Relaxed surfaces of HgZnTe2 (P-4m2)

Miller indices refer to the conventional cell with roughly a = 4.5 Å, c = 6.4 Å. A slab's termination, or an adsorbate's site, needn't be the most stable one. Unless it was free, the lattice is the bulk crystal's, which may come from another functional.

A (001) slab (4 Hg, 8 Te and 4 Zn atoms), relaxed in r2SCAN+rVV10:
16
Lattice="6.2781 0 0 0 6.2781 0 0 0 26.9419" pbc="T T F"
Hg 0 0 8.48
Te 1.844 1.844 8.759
Te 4.434 4.434 8.759
Zn 3.139 0 10.282
Zn 0 3.139 10.282
Te 4.801 1.477 11.759
Te 1.477 4.801 11.759
Hg 3.139 3.139 13.233
Hg 0 0 13.709
Te 1.662 1.662 15.183
Te 4.616 4.616 15.183
Zn 3.139 0 16.66
Zn 0 3.139 16.66
Te 4.983 1.295 18.183
Te 1.295 4.983 18.183
Hg 3.139 3.139 18.462

A (001) slab (2 Hg, 4 Te and 2 Zn atoms), relaxed in r2SCAN+rVV10 with the first 4 atoms held:
8
Lattice="4.4393 0 0 0 4.4393 0 0 0 25.219" pbc="T T F"
Zn 2.22 2.22 10.3
Te 2.22 0 11.748
Hg 0 0 13.471
Te 0 2.22 15.194
Hg 0 0 7.002
Te 0 2.22 8.835
Zn 2.22 2.22 16.723
Te 2.22 0 18.103

A (100) slab (4 Hg, 8 Te and 4 Zn atoms), relaxed in r2SCAN+rVV10 with the first 8 atoms held:
16
Lattice="4.4393 0 0 0 6.341 0 0 0 29.7974" pbc="T T F"
Hg 0 0 11.569
Te 2.22 1.723 11.569
Zn 2.22 3.17 13.789
Te 0 4.618 13.789
Hg 0 0 16.009
Te 2.22 1.723 16.009
Zn 2.22 3.17 18.228
Te 0 4.618 18.228
Te 2.22 1.866 6.979
Hg 0 0.426 7.723
Zn 2.22 3.105 9.28
Te 0 4.575 9.369
Te 2.22 1.644 20.382
Hg 0 6.212 20.594
Zn 2.22 3.572 22.113
Te 0 4.679 22.937

A (112) slab (7 Hg, 14 Te and 7 Zn atoms), relaxed in r2SCAN+rVV10:
28
Lattice="6.2781 0 0 0 8.9231 0 0 0 27.8377" pbc="T T F"
Te 4.8 2.153 6.899
Te 4.528 6.881 7.124
Zn 5.923 0.017 7.842
Hg 5.87 4.555 7.753
Hg 3.301 2.315 9.245
Zn 3.223 6.757 9.4
Te 1.673 8.913 9.43
Te 1.67 4.609 9.585
Te 4.791 6.678 11.566
Hg 0.031 0.124 11.734
Te 4.731 2.435 11.741
Zn 0.082 4.53 11.715
Te 1.651 4.484 13.83
Zn 3.204 2.342 13.919
Hg 3.254 6.804 13.919
Te 1.651 0.2 14.008
Zn 0.082 0.154 16.123
Te 4.731 2.249 16.096
Hg 0.031 4.559 16.103
Te 4.791 6.929 16.272
Te 1.67 0.075 18.252
Te 1.673 4.694 18.407
Zn 3.223 6.85 18.438
Hg 3.301 2.369 18.592
Zn 5.923 4.667 19.996
Hg 5.87 0.129 20.085
Te 4.528 6.726 20.714
Te 4.8 2.531 20.939

A (110) slab (5 Hg, 10 Te and 5 Zn atoms), relaxed in r2SCAN+rVV10 with the first 10 atoms held:
20
Lattice="6.2781 0 0 0 6.341 0 0 0 29.9552" pbc="T T F"
Te 4.709 1.723 11.839
Te 1.57 4.618 11.839
Hg 0 0 13.408
Zn 3.139 3.17 13.408
Te 1.57 1.723 14.978
Te 4.709 4.618 14.978
Hg 3.139 0 16.547
Zn 0 3.17 16.547
Te 4.709 1.723 18.117
Te 1.57 4.618 18.117
Hg 0 0 8.387
Te 1.731 1.947 8.608
Te 4.547 4.394 8.608
Hg 3.139 0 10.222
Zn 0 3.17 10.259
Hg 0 0 19.739
Zn 3.139 3.17 19.69
Te 1.83 1.527 21.348
Zn 0 3.17 21.332
Te 4.448 4.814 21.348
